Relaxed structures from a DFT study of Ga on Nb's site at the top of the slip by 1/2[1-11] on (110) in Nb (Im-3m)

They can include metastable forms and reference structures, such as a clean host or a free molecule. Learned potentials proposed many of the starting structures, and made any amorphous part.

A guest at one site (GaNb107), relaxed in r2SCAN with the slip held:
108
Lattice="7.6295 -5.3949 0 1.9074 10.7897 0 -1.4305 0 21.1812" pbc="T T T"
Nb 5.721 -4.044 1.076
Nb 1.915 -1.352 1.077
Nb 4.772 -1.352 1.081
Nb 7.623 -1.348 1.086
Nb 0.956 1.35 1.072
Nb 3.818 1.343 1.08
Nb 6.677 1.351 1.096
Nb 2.853 4.047 1.092
Nb 8.586 4.048 1.08
Nb 5.716 4.052 1.087
Nb 1.91 6.742 1.095
Nb 4.767 6.743 1.091
Nb 3.819 -2.702 3.423
Nb 6.686 -2.711 3.444
Nb 0.005 -0.001 3.405
Nb 2.868 -0.007 3.432
Nb 5.725 -0.018 3.443
Nb 1.923 2.718 3.4
Nb 4.764 2.7 3.427
Nb 7.607 2.681 3.403
Nb 0.948 5.398 3.443
Nb 3.807 5.414 3.445
Nb 6.674 5.399 3.434
Nb 2.859 8.103 3.444
Nb 3.835 1.341 5.743
Nb 1.005 1.357 5.697
Nb 8.537 4.037 5.691
Nb 5.693 4.056 5.747
Nb 5.752 -4.047 5.76
Nb 1.888 -1.355 5.76
Nb 4.788 -1.359 5.766
Nb 7.644 -1.354 5.774
Nb 6.676 1.361 5.769
Nb 2.851 4.041 5.765
Nb 1.889 6.751 5.774
Nb 4.755 6.751 5.773
Ga 0.001 -0.014 7.924
Nb 3.822 -2.699 8.085
Nb 6.735 -2.731 8.123
Nb 2.873 -0.075 8.061
Nb 5.754 0.015 8.13
Nb 1.904 2.609 8.103
Nb 4.765 2.705 8.088
Nb 7.632 2.787 8.099
Nb 0.946 5.399 8.139
Nb 3.773 5.392 8.129
Nb 6.67 5.464 8.061
Nb 2.811 8.121 8.115
Nb 1.382 0.045 10.455
Nb 8.147 5.364 10.457
Nb 5.249 -2.702 10.57
Nb 4.25 0.009 10.577
Nb 7.134 -0.006 10.629
Nb 3.34 2.724 10.601
Nb 6.208 2.667 10.599
Nb 0.47 2.77 10.628
Nb 2.405 5.39 10.629
Nb 5.29 5.383 10.574
Nb 1.435 8.017 10.62
Nb 4.283 8.104 10.564
Nb 6.182 -1.353 12.938
Nb 3.323 -1.343 12.907
Nb -0.489 1.334 12.888
Nb 2.377 1.345 12.916
Nb 5.235 1.35 12.937
Nb 1.433 4.043 12.949
Nb 4.311 4.044 12.935
Nb 7.159 4.05 12.915
Nb 3.354 6.749 12.939
Nb 6.208 6.743 12.91
Nb 2.388 9.455 12.886
Nb 0.48 6.742 12.951
Nb 5.242 -2.7 15.231
Nb 1.423 0.005 15.227
Nb 4.284 0.005 15.238
Nb 0.478 2.695 15.241
Nb 5.255 5.392 15.239
Nb 8.111 5.393 15.225
Nb 1.432 8.094 15.243
Nb 4.285 8.097 15.231
Nb 7.148 -0.002 15.262
Nb 3.345 2.696 15.258
Nb 6.202 2.699 15.256
Nb 2.387 5.391 15.262
Nb 3.336 -1.346 17.575
Nb 6.193 -1.343 17.59
Nb -0.475 1.35 17.58
Nb 2.383 1.352 17.588
Nb 5.244 1.352 17.601
Nb 1.425 4.046 17.597
Nb 4.294 4.045 17.604
Nb 7.156 4.042 17.591
Nb 0.478 6.741 17.602
Nb 3.339 6.74 17.593
Nb 6.203 6.74 17.579
Nb 2.386 9.438 17.579
Nb 5.244 -2.698 19.912
Nb 1.432 0 19.914
Nb 4.285 -0.004 19.929
Nb 7.147 0.002 19.933
Nb 0.473 2.7 19.926
Nb 3.335 2.697 19.935
Nb 6.201 2.699 19.938
Nb 2.385 5.4 19.939
Nb 5.249 5.393 19.926
Nb 8.11 5.393 19.916
Nb 1.436 8.092 19.926
Nb 4.293 8.09 19.922

A guest at one site (GaNb107), relaxed in r2SCAN with the slip held:
108
Lattice="7.6295 -5.3949 0 1.9074 10.7897 0 -1.4305 0 21.1812" pbc="T T T"
Nb 5.734 -4.05 1.105
Nb 4.768 -1.35 1.07
Nb 7.631 -1.354 1.097
Nb 1.908 -1.343 1.103
Nb 0.958 1.349 1.091
Nb 6.671 1.349 1.086
Nb 3.802 1.351 1.101
Nb 5.719 4.048 1.086
Nb 8.576 4.032 1.063
Nb 2.866 4.06 1.059
Nb 1.908 6.743 1.08
Nb 4.773 6.746 1.088
Nb 3.817 -2.698 3.441
Nb 6.695 -2.713 3.447
Nb -0.002 -0.009 3.411
Nb 2.842 0.017 3.449
Nb 5.72 -0.001 3.438
Nb 1.908 2.705 3.406
Nb 4.769 2.7 3.426
Nb 7.642 2.713 3.431
Nb 0.951 5.392 3.419
Nb 3.802 5.381 3.429
Nb 6.677 5.392 3.428
Nb 2.863 8.095 3.423
Nb 1.915 -1.349 5.737
Nb 4.768 -1.348 5.739
Nb 7.616 -1.349 5.737
Nb 3.83 1.349 5.743
Ga 0.959 1.356 5.74
Nb 6.696 1.363 5.738
Nb 2.831 4.002 5.75
Nb 5.722 4.047 5.739
Nb 1.909 6.741 5.735
Nb 4.749 6.728 5.74
Nb 5.707 -4.045 5.75
Nb 8.61 4.085 5.753
Nb 3.818 -2.682 8.061
Nb 6.695 -2.709 8.066
Nb 0.006 -0.04 8.085
Nb 2.839 0.01 8.06
Nb 5.721 -0.009 8.057
Nb 1.903 2.732 8.094
Nb 4.773 2.696 8.086
Nb 7.642 2.705 8.071
Nb 0.949 5.397 8.087
Nb 3.802 5.389 8.073
Nb 6.67 5.4 8.088
Nb 2.866 8.087 8.084
Nb 5.245 -2.697 10.574
Nb 1.422 -0.01 10.562
Nb 4.29 0.004 10.567
Nb 7.142 0.007 10.579
Nb 0.476 2.708 10.569
Nb 3.346 2.697 10.602
Nb 6.198 2.701 10.581
Nb 2.388 5.385 10.585
Nb 5.253 5.391 10.581
Nb 8.102 5.398 10.6
Nb 1.428 8.095 10.582
Nb 4.301 8.085 10.577
Nb 3.338 -1.348 12.923
Nb 6.195 -1.343 12.926
Nb 2.377 1.342 12.932
Nb 5.237 1.349 12.927
Nb -0.475 1.354 12.932
Nb 1.429 4.046 12.923
Nb 7.156 4.041 12.933
Nb 4.293 4.052 12.935
Nb 0.477 6.74 12.925
Nb 3.343 6.743 12.926
Nb 6.207 6.746 12.931
Nb 2.387 9.436 12.927
Nb 5.245 -2.695 15.248
Nb 1.432 -0.006 15.247
Nb 4.286 0 15.246
Nb 7.147 0.006 15.24
Nb 0.474 2.701 15.246
Nb 3.336 2.7 15.248
Nb 6.198 2.699 15.248
Nb 2.383 5.395 15.244
Nb 8.112 5.393 15.249
Nb 1.433 8.087 15.248
Nb 4.296 8.089 15.245
Nb 5.249 5.395 15.251
Nb 3.339 -1.349 17.597
Nb 6.198 -1.347 17.585
Nb -0.478 1.346 17.596
Nb 5.239 1.346 17.595
Nb 2.38 1.353 17.587
Nb 4.29 4.049 17.593
Nb 7.156 4.042 17.594
Nb 1.427 4.051 17.588
Nb 0.476 6.742 17.586
Nb 3.344 6.748 17.597
Nb 6.203 6.743 17.593
Nb 2.388 9.435 17.593
Nb 5.248 -2.699 19.933
Nb 1.433 0 19.931
Nb 4.289 0.002 19.931
Nb 7.145 -0.002 19.927
Nb 0.478 2.7 19.923
Nb 3.336 2.699 19.929
Nb 6.197 2.699 19.93
Nb 2.383 5.395 19.929
Nb 5.248 5.398 19.932
Nb 8.108 5.39 19.928
Nb 1.432 8.091 19.933
Nb 4.294 8.092 19.936

A guest at one site (GaNb107), relaxed in r2SCAN with the slip held:
108
Lattice="7.6295 -5.3949 0 1.9074 10.7897 0 -1.4305 0 21.1812" pbc="T T T"
Nb 5.745 -4.058 1.105
Nb 4.769 -1.351 1.102
Nb 1.889 -1.341 1.105
Nb 7.629 -1.349 1.082
Nb 3.815 1.345 1.085
Nb 0.96 1.351 1.073
Nb 6.683 1.365 1.089
Nb 2.85 4.034 1.088
Nb 8.577 4.042 1.071
Nb 5.72 4.051 1.087
Nb 1.906 6.745 1.084
Nb 4.771 6.747 1.103
Nb 3.815 -2.699 3.418
Nb 6.682 -2.688 3.418
Ga -0.003 -0.003 3.407
Nb 2.868 0.001 3.417
Nb 5.737 0.016 3.423
Nb 1.895 2.675 3.423
Nb 4.769 2.697 3.427
Nb 7.642 2.723 3.424
Nb 0.953 5.396 3.425
Nb 3.799 5.38 3.42
Nb 6.667 5.393 3.422
Nb 2.859 8.084 3.42
Nb 5.74 -4.057 5.711
Nb 4.777 -1.353 5.713
Nb 7.636 -1.356 5.74
Nb 1.89 -1.339 5.715
Nb 0.96 1.348 5.74
Nb 3.817 1.343 5.738
Nb 6.685 1.362 5.735
Nb 2.85 4.032 5.736
Nb 8.578 4.049 5.744
Nb 5.719 4.05 5.739
Nb 4.761 6.747 5.713
Nb 1.901 6.753 5.741
Nb 3.815 -2.697 8.078
Nb 6.688 -2.707 8.066
Nb 0.001 -0.002 8.072
Nb 2.859 -0.013 8.058
Nb 5.726 -0.009 8.076
Nb 1.925 2.695 8.106
Nb 4.769 2.697 8.084
Nb 7.61 2.703 8.105
Nb 0.952 5.396 8.086
Nb 3.813 5.405 8.075
Nb 6.68 5.409 8.057
Nb 2.845 8.098 8.065
Nb 5.243 -2.697 10.574
Nb 1.426 0.005 10.58
Nb 4.284 0.004 10.574
Nb 7.149 -0.003 10.588
Nb 0.469 2.7 10.586
Nb 3.34 2.703 10.592
Nb 6.201 2.689 10.59
Nb 2.389 5.396 10.585
Nb 5.253 5.391 10.575
Nb 8.107 5.392 10.579
Nb 1.44 8.092 10.589
Nb 4.291 8.093 10.57
Nb 3.336 -1.347 12.928
Nb 6.193 -1.346 12.929
Nb -0.482 1.35 12.93
Nb 2.381 1.348 12.929
Nb 5.245 1.35 12.93
Nb 1.43 4.045 12.934
Nb 4.292 4.048 12.931
Nb 7.158 4.045 12.933
Nb 0.481 6.739 12.935
Nb 3.343 6.743 12.928
Nb 6.197 6.744 12.929
Nb 2.389 9.439 12.928
Nb 5.242 -2.693 15.245
Nb 1.427 0.002 15.244
Nb 7.151 0.001 15.249
Nb 0.474 2.702 15.247
Nb 3.338 2.698 15.247
Nb 5.249 5.392 15.247
Nb 8.107 5.394 15.249
Nb 1.434 8.087 15.247
Nb 4.285 0.001 15.25
Nb 6.203 2.696 15.252
Nb 2.389 5.393 15.256
Nb 4.293 8.09 15.252
Nb 3.337 -1.348 17.597
Nb 6.192 -1.349 17.6
Nb 2.383 1.343 17.597
Nb -0.476 1.35 17.588
Nb 5.245 1.354 17.6
Nb 1.427 4.04 17.601
Nb 7.155 4.046 17.595
Nb 4.293 4.053 17.6
Nb 0.481 6.743 17.601
Nb 3.34 6.741 17.599
Nb 6.199 6.747 17.596
Nb 2.387 9.436 17.597
Nb 5.251 -2.704 19.947
Nb 1.423 -0.003 19.947
Nb 4.287 0 19.94
Nb 7.148 0.002 19.93
Nb 0.485 2.704 19.908
Nb 3.335 2.699 19.928
Nb 6.189 2.692 19.908
Nb 2.384 5.396 19.94
Nb 5.257 5.397 19.949
Nb 8.111 5.394 19.934
Nb 1.429 8.098 19.948
Nb 4.294 8.089 19.923

A guest at one site (GaNb107), relaxed in r2SCAN with the slip held:
108
Lattice="7.6295 -5.3949 0 1.9074 10.7897 0 -1.4305 0 21.1812" pbc="T T T"
Nb 5.708 -4.041 1.08
Nb 1.909 -1.364 1.078
Nb 4.768 -1.347 1.082
Nb 7.627 -1.334 1.075
Ga 0.954 1.35 1.089
Nb 3.829 1.348 1.075
Nb 6.692 1.368 1.082
Nb 2.843 4.018 1.08
Nb 5.723 4.046 1.078
Nb 8.602 4.073 1.08
Nb 1.907 6.741 1.078
Nb 4.753 6.724 1.08
Nb 3.814 -2.694 3.401
Nb 6.689 -2.708 3.397
Nb -0.007 -0.003 3.427
Nb 2.844 0.012 3.396
Nb 5.721 -0.002 3.401
Nb 1.912 2.7 3.431
Nb 4.771 2.696 3.416
Nb 7.642 2.71 3.415
Nb 0.951 5.391 3.419
Nb 3.805 5.381 3.413
Nb 6.677 5.398 3.418
Nb 2.863 8.093 3.419
Nb 5.729 -4.047 5.72
Nb 7.63 -1.356 5.72
Nb 1.905 -1.342 5.721
Nb 4.767 -1.349 5.744
Nb 0.95 1.349 5.728
Nb 6.674 1.347 5.728
Nb 3.809 1.353 5.716
Nb 5.724 4.047 5.737
Nb 1.908 6.742 5.736
Nb 4.771 6.743 5.727
Nb 8.578 4.038 5.757
Nb 2.869 4.055 5.755
Nb 3.815 -2.695 8.082
Nb 6.678 -2.7 8.08
Nb 0.002 -0.005 8.085
Nb 2.861 0.002 8.076
Nb 5.718 -0.003 8.081
Nb 1.907 2.703 8.083
Nb 4.768 2.696 8.08
Nb 7.63 2.701 8.079
Nb 0.944 5.399 8.078
Nb 3.814 5.392 8.079
Nb 6.676 5.394 8.082
Nb 2.869 8.089 8.078
Nb 5.245 -2.695 10.584
Nb 1.432 -0.002 10.585
Nb 4.287 -0.001 10.586
Nb 7.151 0.002 10.582
Nb 0.475 2.7 10.586
Nb 3.339 2.697 10.585
Nb 6.198 2.698 10.586
Nb 2.386 5.395 10.583
Nb 5.248 5.395 10.586
Nb 8.108 5.395 10.59
Nb 1.429 8.091 10.584
Nb 4.292 8.089 10.583
Nb 3.337 -1.348 12.936
Nb 6.199 -1.348 12.93
Nb -0.477 1.349 12.936
Nb 5.24 1.346 12.934
Nb 2.381 1.35 12.929
Nb 1.431 4.048 12.93
Nb 4.292 4.047 12.931
Nb 7.154 4.043 12.935
Nb 0.476 6.741 12.929
Nb 3.342 6.746 12.935
Nb 6.202 6.744 12.931
Nb 2.384 9.439 12.931
Nb 0.479 2.7 15.248
Nb 5.247 -2.698 15.256
Nb 1.431 -0.002 15.253
Nb 4.291 0.001 15.251
Nb 7.146 0 15.253
Nb 3.338 2.697 15.253
Nb 6.199 2.701 15.254
Nb 2.383 5.392 15.253
Nb 5.246 5.399 15.254
Nb 8.108 5.392 15.252
Nb 1.433 8.089 15.254
Nb 4.292 8.091 15.253
Nb 6.203 -1.354 17.614
Nb 3.34 -1.349 17.585
Nb -0.472 1.347 17.602
Nb 2.373 1.348 17.615
Nb 5.238 1.35 17.603
Nb 4.289 4.047 17.594
Nb 7.146 4.035 17.576
Nb 1.436 4.055 17.573
Nb 0.474 6.744 17.593
Nb 3.341 6.746 17.602
Nb 6.211 6.743 17.615
Nb 2.384 9.447 17.613
Nb 4.291 -0.002 19.949
Nb 7.151 -0.001 19.925
Nb 0.482 2.697 19.923
Nb 3.337 2.696 19.928
Nb 6.206 2.713 19.934
Nb 2.374 5.382 19.932
Nb 5.245 5.398 19.929
Nb 8.103 5.392 19.92
Nb 1.431 8.094 19.926
Nb 4.293 8.095 19.95
Nb 5.262 -2.708 19.952
Nb 1.417 0.008 19.954

A guest at one site (GaNb107), relaxed in r2SCAN with the slip held:
108
Lattice="7.6295 -5.3949 0 1.9074 10.7897 0 -1.4305 0 21.1812" pbc="T T T"
Nb 0.972 1.339 1.049
Nb 5.724 -4.042 1.06
Nb 1.902 -1.352 1.084
Nb 7.627 -1.354 1.056
Nb 4.751 -1.338 1.051
Nb 6.678 1.345 1.077
Nb 3.823 1.353 1.087
Nb 2.859 4.046 1.077
Nb 5.711 4.029 1.073
Nb 8.58 4.049 1.078
Nb 4.77 6.745 1.08
Nb 1.918 6.759 1.073
Nb 3.81 -2.69 3.402
Nb 6.676 -2.698 3.428
Nb 0.01 0 3.401
Nb 2.859 0 3.411
Nb 5.712 -0.001 3.399
Nb 1.91 2.692 3.401
Nb 4.775 2.706 3.438
Nb 7.631 2.696 3.422
Nb 0.951 5.393 3.411
Nb 3.815 5.396 3.419
Nb 6.68 5.396 3.413
Nb 2.855 8.085 3.438
Nb 5.722 -4.048 5.738
Nb 4.768 -1.35 5.731
Nb 1.907 -1.348 5.74
Nb 7.628 -1.348 5.734
Nb 3.813 1.349 5.738
Nb 6.675 1.344 5.734
Nb 0.952 1.351 5.733
Nb 2.858 4.047 5.733
Nb 5.721 4.043 5.733
Nb 8.583 4.049 5.737
Nb 1.91 6.747 5.735
Nb 4.775 6.745 5.735
Nb 3.816 -2.698 8.086
Nb 6.675 -2.697 8.08
Nb 0.003 -0.002 8.087
Nb 2.862 0.002 8.083
Nb 5.72 0.003 8.082
Nb 1.905 2.7 8.083
Nb 4.766 2.697 8.082
Nb 7.628 2.697 8.086
Nb 0.951 5.394 8.08
Nb 3.816 5.394 8.086
Nb 6.68 5.395 8.084
Nb 2.862 8.09 8.084
Nb 5.246 -2.697 10.591
Nb 1.43 -0.002 10.588
Nb 4.288 0.002 10.584
Nb 7.149 0 10.587
Nb 0.476 2.698 10.585
Nb 3.337 2.699 10.587
Nb 6.2 2.698 10.584
Nb 2.382 5.396 10.585
Nb 5.248 5.395 10.591
Nb 8.108 5.392 10.588
Nb 1.433 8.093 10.589
Nb 4.294 8.09 10.588
Nb 3.34 -1.351 12.938
Nb 6.199 -1.346 12.933
Nb 2.384 1.348 12.931
Nb 5.245 1.346 12.934
Nb -0.476 1.35 12.94
Nb 1.424 4.045 12.936
Nb 4.289 4.043 12.936
Nb 7.153 4.051 12.937
Nb 0.477 6.747 12.938
Nb 3.341 6.743 12.938
Nb 6.2 6.743 12.937
Nb 2.386 9.441 12.933
Nb 5.245 -2.696 15.243
Nb 3.343 2.704 15.232
Nb 6.197 2.698 15.249
Nb 1.424 8.084 15.233
Nb 1.432 0 15.26
Nb 4.282 0 15.27
Nb 7.149 -0.001 15.258
Nb 0.481 2.69 15.269
Nb 2.384 5.394 15.252
Nb 5.248 5.397 15.26
Nb 8.116 5.396 15.271
Nb 4.289 8.098 15.27
Nb 6.197 -1.353 17.611
Nb 3.32 -1.339 17.622
Nb -0.46 1.338 17.62
Nb 5.248 1.346 17.593
Nb 2.39 1.352 17.587
Nb 1.429 4.045 17.591
Nb 4.281 4.031 17.597
Nb 7.15 4.05 17.594
Nb 3.34 6.743 17.594
Nb 6.201 6.749 17.614
Nb 0.488 6.761 17.598
Nb 2.376 9.437 17.584
Nb 5.245 -2.697 19.926
Ga 1.431 0 19.926
Nb 4.309 0 19.923
Nb 7.169 0.017 19.924
Nb 0.477 2.716 19.926
Nb 3.321 2.669 19.925
Nb 6.199 2.697 19.926
Nb 2.384 5.395 19.926
Nb 5.229 5.378 19.928
Nb 8.089 5.395 19.929
Nb 1.448 8.12 19.927
Nb 4.292 8.074 19.926
